Relaxed surfaces of Pt6PbSn (Fm-3m)

Miller indices refer to the conventional cell with roughly a = 8.1 Å. A slab's termination, or an adsorbate's site, needn't be the most stable one. Unless it was free, the lattice is the bulk crystal's, which may come from another functional.

A (111) slab (3 Pb, 18 Pt and 3 Sn atoms), relaxed in r2SCAN with the first 8 atoms held:
24
Lattice="5.7407 0 0 -2.8704 4.9716 0 0 0 26.1382" pbc="T T F"
Pt 0 1.657 11.897
Sn 2.87 1.657 11.897
Pt -1.435 4.143 11.897
Pt 1.435 4.143 11.897
Pt 1.435 0.829 14.241
Pt 4.306 0.829 14.241
Pb 0 3.314 14.241
Pt 2.87 3.314 14.241
Sn 0 3.314 7.101
Pt 1.449 0.836 7.237
Pt 4.292 0.836 7.237
Pt 2.87 3.299 7.237
Pb 0 0 9.483
Pt -1.431 2.488 9.586
Pt 1.431 2.488 9.586
Pt 0 4.967 9.586
Sn 0 0 16.595
Pt 2.87 0.031 16.566
Pt 1.462 2.47 16.566
Pt 4.278 2.47 16.566
Pt 0 1.651 18.8
Pt -1.441 4.146 18.8
Pt 1.441 4.146 18.8
Pb 2.87 1.657 19.379

A (221) slab (8 Pb, 48 Pt and 8 Sn atoms), relaxed in r2SCAN with the first 24 atoms held:
64
Lattice="5.7407 0 0 0 17.2222 0 0 0 25.9214" pbc="T T F"
Pt 1.435 7.176 11.269
Pt 4.306 7.176 11.269
Pt 1.435 15.787 11.269
Pt 4.306 15.787 11.269
Pt 0 0.957 11.946
Sn 2.87 0.957 11.946
Pb 0 9.568 11.946
Pt 2.87 9.568 11.946
Pt 1.435 3.349 12.622
Pt 4.306 3.349 12.622
Pt 1.435 11.96 12.622
Pt 4.306 11.96 12.622
Sn 0 5.741 13.299
Pt 2.87 5.741 13.299
Pt 0 14.352 13.299
Pb 2.87 14.352 13.299
Pt 1.435 8.133 13.976
Pt 4.306 8.133 13.976
Pt 1.435 16.744 13.976
Pt 4.306 16.744 13.976
Pb 0 1.914 14.652
Pt 2.87 1.914 14.652
Pt 0 10.525 14.652
Sn 2.87 10.525 14.652
Pt 1.527 2.148 7.522
Pt 4.213 2.148 7.522
Pt 2.87 4.476 7.502
Sn 0 4.376 7.666
Pb 0 17.097 7.84
Pt 1.418 6.53 8.567
Pt 4.323 6.53 8.567
Pt 1.531 15.045 8.739
Pt 4.209 15.045 8.739
Pt 2.87 0.205 9.186
Sn 2.87 8.796 9.151
Pt 0 8.78 9.298
Pt 1.45 11.048 9.932
Pt 4.291 11.048 9.932
Pt 1.37 2.322 10.089
Pt 4.371 2.322 10.089
Sn 0 13.345 10.238
Pb 2.87 4.747 10.347
Pt 0 4.771 10.528
Pt 2.87 13.372 10.544
Pt 1.414 12.857 15.283
Pt 4.327 12.857 15.283
Pt 1.464 4.401 15.383
Pt 4.277 4.401 15.383
Pt 0 6.72 15.895
Sn 0 15.22 15.894
Pt 2.87 15.3 16.009
Pb 2.87 6.711 16.421
Pt 1.426 9.135 16.583
Pt 4.315 9.135 16.583
Pt 1.462 0.443 16.769
Pt 4.279 0.443 16.769
Pt 0 2.812 17.17
Pt 2.87 11.427 17.245
Sn 2.87 2.774 17.25
Pb 0 11.22 17.913
Pt 1.418 13.695 17.898
Pt 4.323 13.695 17.898
Pt 0 16.012 18.377
Pb 2.87 15.984 18.858

A (311) slab (5 Pb, 30 Pt and 5 Sn atoms), relaxed in r2SCAN with the first 16 atoms held:
40
Lattice="5.7407 0 0 -2.8704 9.5199 0 0 0 25.4353" pbc="T T F"
Pt 0 4.327 10.882
Pb 2.87 4.327 10.882
Pt -1.435 9.087 10.882
Pt 1.435 9.087 10.882
Pt 1.435 2.164 12.106
Pt 4.306 2.164 12.106
Sn 0 6.924 12.106
Pt 2.87 6.924 12.106
Pb 0 0 13.33
Pt 2.87 0 13.33
Pt -1.435 4.76 13.33
Pt 1.435 4.76 13.33
Pt 0 2.596 14.554
Sn 2.87 2.596 14.554
Pt -1.435 7.356 14.554
Pt 1.435 7.356 14.554
Pb 0.001 8.43 7.271
Sn 2.871 5.836 7.379
Pt 1.366 1.132 7.527
Pt 4.375 1.133 7.527
Pt 0.001 5.765 7.53
Pt 1.455 3.69 8.437
Pt 4.286 3.691 8.437
Pt 2.87 8.43 8.361
Pt -1.409 6.56 9.698
Pt 1.409 6.56 9.699
Sn 0 1.662 9.781
Pt 2.87 1.657 9.753
Pt 2.871 5.157 15.684
Pt 1.475 0.445 15.755
Pt 4.265 0.445 15.754
Pb 0 5.208 15.755
Pt 1.486 3.112 17.018
Pt 4.256 3.113 17.019
Pt 0.001 7.967 17.078
Sn 2.87 7.884 17.223
Pt 0 1.011 17.919
Pt -1.426 5.774 17.991
Pt 1.427 5.773 17.991
Pb 2.871 1.002 18.416

A (221) slab (8 Pb, 48 Pt and 8 Sn atoms), relaxed in r2SCAN with the first 24 atoms held:
64
Lattice="5.7407 0 0 0 17.2222 0 0 0 25.9214" pbc="T T F"
Pt 1.435 6.219 11.269
Pt 4.306 6.219 11.269
Pt 1.435 14.83 11.269
Pt 4.306 14.83 11.269
Pb 0 0 11.946
Pt 2.87 0 11.946
Pt 0 8.611 11.946
Sn 2.87 8.611 11.946
Pt 1.435 2.392 12.622
Pt 4.306 2.392 12.622
Pt 1.435 11.003 12.622
Pt 4.306 11.003 12.622
Pt 0 4.784 13.299
Pb 2.87 4.784 13.299
Sn 0 13.395 13.299
Pt 2.87 13.395 13.299
Pt 1.435 7.176 13.976
Pt 4.306 7.176 13.976
Pt 1.435 15.787 13.976
Pt 4.306 15.787 13.976
Pt 0 0.957 14.652
Sn 2.87 0.957 14.652
Pb 0 9.568 14.652
Pt 2.87 9.568 14.652
Pb 2.87 3.213 7.412
Pt 1.414 0.734 7.538
Pt 4.327 0.734 7.538
Pt 0 3.061 8.087
Pt 1.429 5.341 8.654
Pt 4.311 5.341 8.654
Pb 0 7.811 8.715
Pb 2.87 11.805 8.784
Pt 1.315 13.954 8.761
Pt 4.426 13.954 8.761
Sn 2.87 16.151 9.042
Pt 0 16.35 9.275
Pt 2.87 7.655 9.352
Pt 1.476 1.533 10.025
Pt 4.265 1.533 10.025
Pt 1.386 9.957 10.012
Pt 4.354 9.957 10.012
Sn 0 3.887 10.64
Pt 2.87 3.857 10.573
Pt 0 12.345 10.638
Pt 1.442 11.936 15.277
Pt 4.299 11.936 15.277
Pt 1.399 3.466 15.417
Pt 4.342 3.466 15.417
Pt 0 14.312 15.939
Pt 2.87 5.776 16.01
Pb 2.87 14.301 15.963
Sn 0 5.83 16.104
Pt 1.447 8.127 16.67
Pt 4.294 8.127 16.67
Pt 1.4 16.702 16.779
Pt 4.341 16.702 16.779
Pt 2.87 1.803 17.077
Pt 0 10.439 17.323
Pb 0 1.913 17.485
Sn 2.87 10.375 17.485
Pt 1.442 12.715 17.964
Pt 4.298 12.715 17.964
Pt 2.87 15.081 18.516
Sn 0 14.982 18.619

A (331) slab (6 Pb, 36 Pt and 6 Sn atoms), relaxed in r2SCAN with the first 16 atoms held:
48
Lattice="5.7407 0 0 2.8704 12.5116 0 0 0 24.6639" pbc="T T F"
Pb 2.87 4.61 10.935
Pt 5.741 4.61 10.935
Pt 4.306 10.865 10.935
Pt 7.176 10.865 10.935
Sn 2.87 0.659 11.866
Pt 5.741 0.659 11.866
Pt 4.306 6.914 11.866
Pt 7.176 6.914 11.866
Pt 1.435 2.963 12.798
Pt 4.306 2.963 12.798
Pt 2.87 9.219 12.798
Pb 5.741 9.219 12.798
Pt 2.87 5.268 13.729
Sn 5.741 5.268 13.729
Pt 4.306 11.524 13.729
Pt 7.176 11.524 13.729
Pb 5.741 8.032 7.065
Pb 2.87 12.16 7.133
Pt 1.535 1.816 7.486
Pt 4.206 1.816 7.486
Pt 2.87 8.025 7.559
Sn 5.741 3.96 8.174
Pt 4.36 10.244 8.243
Pt 7.122 10.244 8.243
Pt 2.87 4.062 8.269
Pt 4.352 6.249 9.008
Pt 7.129 6.249 9.008
Pt 5.741 12.467 9.089
Pt 5.741 8.517 10.012
Pt 1.391 2.189 10.104
Pt 4.35 2.189 10.104
Sn 2.87 8.624 10.101
Pt 2.87 1.342 14.606
Pb 5.741 1.311 14.622
Pt 4.267 7.561 14.567
Pt 7.214 7.561 14.567
Pt 5.741 9.957 15.644
Pt 1.476 3.666 15.661
Pt 4.265 3.666 15.661
Sn 2.87 9.968 15.81
Pt 5.741 5.861 16.349
Pt 4.316 12.164 16.517
Pt 7.165 12.164 16.517
Pb 2.87 5.77 16.987
Pt 4.373 8.137 17.153
Pt 7.109 8.137 17.153
Pt 5.741 1.893 17.255
Sn 2.87 1.832 17.352

A (211) slab (7 Pb, 42 Pt and 7 Sn atoms), relaxed in r2SCAN with the first 20 atoms held:
56
Lattice="5.7407 0 0 0 14.0618 0 0 0 26.0204" pbc="T T F"
Pt 0 4.687 11.353
Pb 2.87 4.687 11.353
Pt 0 11.718 11.353
Sn 2.87 11.718 11.353
Pt 1.435 2.344 12.182
Pt 4.306 2.344 12.182
Pt 1.435 9.375 12.182
Pt 4.306 9.375 12.182
Pb 0 0 13.01
Pt 2.87 0 13.01
Sn 0 7.031 13.01
Pt 2.87 7.031 13.01
Pt 1.435 4.687 13.839
Pt 4.306 4.687 13.839
Pt 1.435 11.718 13.839
Pt 4.306 11.718 13.839
Pt 0 2.344 14.667
Sn 2.87 2.344 14.667
Pt 0 9.375 14.667
Pb 2.87 9.375 14.667
Pb 2.87 13.567 7.379
Pt 1.434 1.947 7.522
Pt 4.307 1.947 7.522
Sn 2.87 6.719 8.218
Pt 0 13.82 8.181
Pt 0 6.632 8.365
Pt 1.445 4.399 8.784
Pt 4.295 4.399 8.784
Pb 0 9.345 8.783
Pt 1.472 11.657 8.976
Pt 4.268 11.657 8.976
Pt 2.87 9.312 9.691
Sn 0 2.229 9.786
Pt 2.87 2.227 9.795
Pt 1.424 7.107 10.589
Pt 4.317 7.107 10.589
Pt 1.466 14.027 10.556
Pt 4.275 14.027 10.556
Pt 1.48 0.005 15.465
Pt 4.26 0.005 15.465
Pt 1.441 7.032 15.464
Pt 4.3 7.032 15.464
Pt 2.87 4.671 16.211
Pb 0 4.698 16.312
Pt 2.87 11.79 16.381
Sn 0 11.707 16.571
Pt 1.455 9.471 17.136
Pt 4.286 9.471 17.136
Pt 1.48 2.443 17.192
Pt 4.26 2.443 17.192
Pt 0 0.192 17.678
Pt 0 7.247 17.891
Pb 2.87 0.086 18.132
Sn 2.87 7.291 18.068
Pt 1.472 5.012 18.563
Pt 4.269 5.012 18.563

A (211) slab (7 Pb, 42 Pt and 7 Sn atoms), relaxed in r2SCAN with the first 24 atoms held:
56
Lattice="5.7407 0 0 0 14.0618 0 0 0 25.1918" pbc="T T F"
Pb 0 0 10.524
Pt 2.87 0 10.524
Sn 0 7.031 10.524
Pt 2.87 7.031 10.524
Pt 1.435 4.687 11.353
Pt 4.306 4.687 11.353
Pt 1.435 11.718 11.353
Pt 4.306 11.718 11.353
Pt 0 2.344 12.182
Sn 2.87 2.344 12.182
Pt 0 9.375 12.182
Pb 2.87 9.375 12.182
Pt 1.435 0 13.01
Pt 4.306 0 13.01
Pt 1.435 7.031 13.01
Pt 4.306 7.031 13.01
Pb 0 4.687 13.839
Pt 2.87 4.687 13.839
Sn 0 11.718 13.839
Pt 2.87 11.718 13.839
Pt 1.435 2.344 14.667
Pt 4.306 2.344 14.667
Pt 1.435 9.375 14.667
Pt 4.306 9.375 14.667
Pb 0 9.179 7.034
Sn 0 2.001 7.4
Pt 2.87 9.073 7.518
Pt 2.87 1.886 7.553
Pb 2.87 4.595 7.886
Pt 1.391 13.75 8.068
Pt 4.35 13.75 8.068
Pt 1.368 6.869 8.163
Pt 4.373 6.869 8.163
Sn 2.87 11.57 8.655
Pt 0 4.573 8.829
Pt 0 11.529 8.797
Pt 1.399 9.361 9.743
Pt 4.341 9.361 9.743
Pt 1.458 2.438 9.764
Pt 4.282 2.438 9.764
Pt 0 7.046 15.393
Sn 2.87 7.018 15.408
Pt 0 13.985 15.383
Pb 2.87 14.021 15.479
Pt 1.443 4.733 16.411
Pt 4.298 4.733 16.411
Pt 1.419 11.696 16.371
Pt 4.321 11.696 16.371
Pt 2.87 2.491 17.112
Pt 2.87 9.47 17.067
Sn 0 2.53 17.241
Pt 1.404 0.244 17.729
Pt 4.337 0.244 17.729
Pt 1.452 7.21 17.66
Pt 4.288 7.21 17.66
Pb 0 9.665 17.76
